Relaxed structures: R-3m Bi2Te3(0001) on P21/c Ba2Bi2O5(10-1)

4 cells of Bi2Te3(0001) on 1 of Ba2Bi2O5(10-1), with [10-10] along [010]; the film is strained by −0.9% and −1.9% in the plane and +1.6% along its normal. The learned potential PET-MAD placed the film on the substrate, for up to three pairs of terminations. DFT then relaxed up to 6 Å on each side of the interface, with the rest of the substrate held and the rest of the film rigid, and the same atoms of each slab alone.

The interface (16 Ba, 40 Bi, 40 O and 36 Te atoms), relaxed in r2SCAN+rVV10:
132
Lattice="7.5427 0 0 0 8.6203 0 0 0 64.8" pbc="T T F"
Ba 0.66 6.762 6.887
O 1.459 0.677 7.003
Bi 2.479 2.457 7.116
O 2.978 6.426 7.405
O 0.318 3.999 7.506
O 4.264 1.748 7.979
Bi 4.588 5.367 8.04
Ba 6.76 1.452 8.238
O 5.864 7.023 8.221
O 1.994 2.577 9.249
Ba 3.182 8.35 9.202
Bi 0.833 4.322 9.549
O 0.628 8.157 9.71
O 3.927 5.553 10.04
O 6.839 3.179 10.351
Bi 6.623 7.065 10.525
O 5.502 0.195 10.806
Ba 4.309 2.9 10.779
O 1.77 4.078 11.844
Ba 0.582 1.342 11.885
Bi 2.849 5.858 12.117
O 3.107 1.109 12.268
O 0 7.272 12.603
O 4.436 4.816 12.938
Bi 4.694 0.066 13.09
Ba 6.961 4.582 13.321
O 5.773 1.847 13.362
Ba 3.19 3.003 14.425
O 2.001 5.739 14.384
Bi 0.923 7.52 14.656
O 0.665 2.77 14.808
O 3.771 0.313 15.143
O 6.878 6.477 15.478
Bi 6.62 1.727 15.63
O 5.541 3.508 15.902
Ba 4.353 6.244 15.861
O 1.77 7.401 16.924
Ba 0.582 4.665 16.965
Bi 2.849 0.561 17.196
O 3.107 4.432 17.348
O 0 1.975 17.683
O 4.436 8.138 18.018
Bi 4.694 3.389 18.17
O 5.773 5.169 18.442
Ba 6.961 7.905 18.401
O 2.001 0.442 19.464
Ba 3.19 6.326 19.505
Bi 0.923 2.222 19.736
O 0.665 6.093 19.888
O 3.771 3.636 20.223
O 6.878 1.179 20.558
Bi 6.62 5.05 20.709
O 5.582 6.836 20.932
Ba 4.358 0.926 20.988
O 1.737 2.088 22.018
Ba 0.552 8.013 22.048
Bi 2.839 3.845 22.284
O 3.076 7.703 22.467
O 0.092 5.392 22.835
O 4.394 2.775 23.101
Bi 4.64 6.601 23.252
O 5.745 8.376 23.525
Ba 6.947 2.58 23.627
Ba 2.991 0.866 24.595
O 2.081 3.858 24.581
O 0.502 0.522 24.786
Bi 0.835 5.532 24.811
O 4.16 6.947 25.31
O 6.773 4.494 25.483
Bi 6.257 8.438 25.662
O 5.246 1.615 25.811
Ba 4.404 4.234 25.931
Te 1.925 0.058 28.763
Te 5.732 2.21 28.788
Te 1.891 4.37 28.801
Te 5.694 6.497 28.841
Bi 3.214 2.203 30.509
Bi 3.177 6.526 30.526
Bi 6.987 0.06 30.586
Bi 6.912 4.333 30.593
Te 4.453 0.064 32.607
Te 0.699 2.205 32.623
Te 4.442 4.372 32.61
Te 0.686 6.539 32.64
Bi 1.948 0.06 34.696
Bi 5.72 2.215 34.696
Bi 1.948 4.37 34.696
Bi 5.72 6.525 34.696
Te 6.984 0.061 36.448
Te 3.213 2.216 36.448
Te 6.984 4.372 36.448
Te 3.213 6.527 36.448
Te 4.447 0.061 39.505
Te 0.676 2.216 39.505
Te 4.447 4.372 39.505
Te 0.676 6.527 39.505
Bi 1.938 0.06 41.255
Bi 5.709 2.215 41.255
Bi 1.938 4.37 41.255
Bi 5.709 6.525 41.255
Te 6.972 0.06 43.322
Te 3.201 2.215 43.322
Te 6.972 4.37 43.322
Te 3.201 6.525 43.322
Bi 4.463 0.06 45.388
Bi 0.691 2.215 45.388
Bi 4.463 4.37 45.388
Bi 0.691 6.525 45.388
Te 1.956 0.061 47.139
Te 5.727 2.216 47.139
Te 1.956 4.372 47.139
Te 5.727 6.527 47.139
Te 6.961 0.061 50.196
Te 3.19 2.216 50.196
Te 6.961 4.372 50.196
Te 3.19 6.527 50.196
Bi 4.452 0.06 51.947
Bi 0.681 2.215 51.947
Bi 4.452 4.37 51.947
Bi 0.681 6.525 51.947
Te 1.95 0.063 54.011
Te 5.721 2.218 54.011
Te 1.95 4.373 54.011
Te 5.721 6.529 54.011
Bi 6.989 0.063 56.102
Bi 3.217 2.218 56.102
Bi 6.989 4.373 56.102
Bi 3.217 6.528 56.102
Te 4.483 0.065 57.84
Te 0.711 2.22 57.84
Te 4.483 4.375 57.84
Te 0.711 6.53 57.84

The strained slab of R-3m Bi2Te3(0001) alone (24 Bi and 36 Te atoms), relaxed in r2SCAN+rVV10:
60
Lattice="7.5427 0 0 0 8.6203 0 0 0 43.2" pbc="T T F"
Te 1.922 0.085 7.082
Te 5.694 2.24 7.082
Te 1.922 4.396 7.082
Te 5.694 6.551 7.082
Bi 6.959 0.084 8.82
Bi 3.188 2.239 8.82
Bi 6.959 4.394 8.82
Bi 3.188 6.549 8.82
Te 4.457 0.085 10.91
Te 0.686 2.24 10.91
Te 4.457 4.395 10.91
Te 0.686 6.55 10.91
Bi 1.953 0.082 12.974
Bi 5.725 2.237 12.974
Bi 1.953 4.392 12.974
Bi 5.725 6.547 12.974
Te 6.989 0.083 14.726
Te 3.218 2.238 14.726
Te 6.989 4.393 14.726
Te 3.218 6.548 14.726
Te 4.452 0.083 17.782
Te 0.681 2.238 17.782
Te 4.452 4.393 17.782
Te 0.681 6.548 17.782
Bi 1.943 0.082 19.533
Bi 5.714 2.236 19.533
Bi 1.943 4.392 19.533
Bi 5.714 6.547 19.533
Te 6.977 0.081 21.599
Te 3.205 2.236 21.599
Te 6.977 4.391 21.599
Te 3.205 6.546 21.599
Bi 4.468 0.082 23.666
Bi 0.696 2.237 23.666
Bi 4.468 4.392 23.666
Bi 0.696 6.547 23.666
Te 1.961 0.083 25.417
Te 5.732 2.238 25.417
Te 1.961 4.393 25.417
Te 5.732 6.548 25.417
Te 6.966 0.083 28.474
Te 3.195 2.238 28.474
Te 6.966 4.393 28.474
Te 3.195 6.548 28.474
Bi 4.457 0.082 30.225
Bi 0.686 2.236 30.225
Bi 4.457 4.392 30.225
Bi 0.686 6.547 30.225
Te 1.954 0.085 32.289
Te 5.726 2.24 32.289
Te 1.954 4.395 32.289
Te 5.726 6.55 32.289
Bi 6.994 0.085 34.38
Bi 3.222 2.24 34.38
Bi 6.994 4.395 34.38
Bi 3.222 6.55 34.38
Te 4.488 0.087 36.118
Te 0.716 2.242 36.118
Te 4.488 4.397 36.118
Te 0.716 6.552 36.118
